Relaxed surfaces of YPt2Zn9 (I41/amd)

Miller indices refer to the conventional cell with roughly a = 10.5 Å, c = 6.8 Å. A slab's termination, or an adsorbate's site, needn't be the most stable one. Unless it was free, the lattice is the bulk crystal's, which may come from another functional.

A (110) slab (16 Pt, 8 Y and 72 Zn atoms), relaxed in RPBE with the first 50 atoms held:
96
Lattice="6.978 0 0 0 15.1461 0 0 0 30.4461" pbc="T T F"
Zn 2.617 9.466 6.454
Zn 3.875 7.075 6.785
Zn 1.358 11.857 6.785
Y 6.106 9.466 6.879
Zn 6.392 6.405 7.232
Zn 5.819 12.528 7.232
Zn 4.492 4.552 7.261
Zn 0.741 14.381 7.261
Zn 1.98 5.208 7.587
Zn 3.253 13.724 7.587
Pt 1.51 7.721 7.974
Pt 3.724 11.212 7.974
Pt 6.734 4.085 8.433
Pt 5.477 14.847 8.433
Zn 0.44 1.46 8.684
Zn 4.793 2.326 8.684
Zn 3.915 8.694 8.927
Zn 1.319 10.239 8.927
Zn 3.002 0.56 9.38
Zn 2.232 3.227 9.38
Zn 6.47 8.092 9.566
Zn 5.742 10.841 9.566
Zn 0.872 5.68 10.187
Y 4.361 5.68 10.187
Y 0.872 13.253 10.187
Zn 4.361 13.253 10.187
Zn 5.747 0.584 10.831
Zn 6.464 3.202 10.831
Zn 2.258 8.157 10.831
Zn 2.975 10.775 10.831
Zn 1.231 1.248 11.496
Zn 4.003 2.538 11.496
Zn 4.72 8.821 11.496
Zn 0.514 10.111 11.496
Pt 3.489 0 12.08
Pt 1.745 3.787 12.08
Pt 0 7.573 12.08
Pt 5.234 11.36 12.08
Zn 6.464 5.035 12.664
Zn 2.258 6.325 12.664
Zn 2.975 12.608 12.664
Zn 5.747 13.898 12.664
Zn 4.003 4.371 13.328
Zn 4.72 6.989 13.328
Zn 0.514 11.944 13.328
Zn 1.231 14.562 13.328
Zn 2.617 1.893 13.973
Y 6.106 1.893 13.973
Y 2.617 9.466 13.973
Zn 6.106 9.466 13.973
Zn 1.283 4.365 14.594
Zn 0.532 7.013 14.615
Zn 4.7 11.919 14.615
Zn 3.951 14.568 14.594
Zn 3.065 6.254 15.221
Zn 2.17 12.677 15.22
Zn 5.787 4.892 15.291
Zn 6.425 14.038 15.291
Pt 1.712 0.142 15.848
Pt 3.522 3.643 15.847
Pt 5.35 7.418 16.046
Pt 6.864 11.509 16.04
Zn 4.078 1.162 16.521
Zn 1.155 2.623 16.519
Zn 0.443 8.941 16.457
Zn 4.791 9.989 16.455
Zn 2.927 8.179 16.909
Zn 2.308 10.753 16.91
Zn 6.569 0.567 17.387
Zn 5.643 3.217 17.385
Y 0.885 5.736 17.497
Y 4.348 13.195 17.498
Zn 0.903 13.367 17.649
Zn 4.329 5.562 17.655
Zn 2.27 0.521 18.409
Zn 2.962 3.262 18.406
Zn 5.759 8.121 18.676
Zn 6.455 10.816 18.672
Zn 4.783 1.077 19.114
Zn 0.45 2.712 19.113
Zn 1.334 9.101 19.197
Zn 3.901 9.837 19.196
Pt 3.174 7.228 19.317
Pt 2.062 11.711 19.317
Pt 0.311 0.19 20.111
Pt 4.922 3.604 20.104
Zn 6.88 12.808 20.347
Zn 5.329 6.132 20.353
Zn 0.889 6.82 20.462
Zn 4.344 12.118 20.467
Zn 2.787 4.981 20.66
Zn 2.445 13.956 20.665
Y 2.617 1.896 21.129
Zn 0.298 4.355 21.192
Zn 4.935 14.582 21.196
Zn 6.103 1.898 21.582
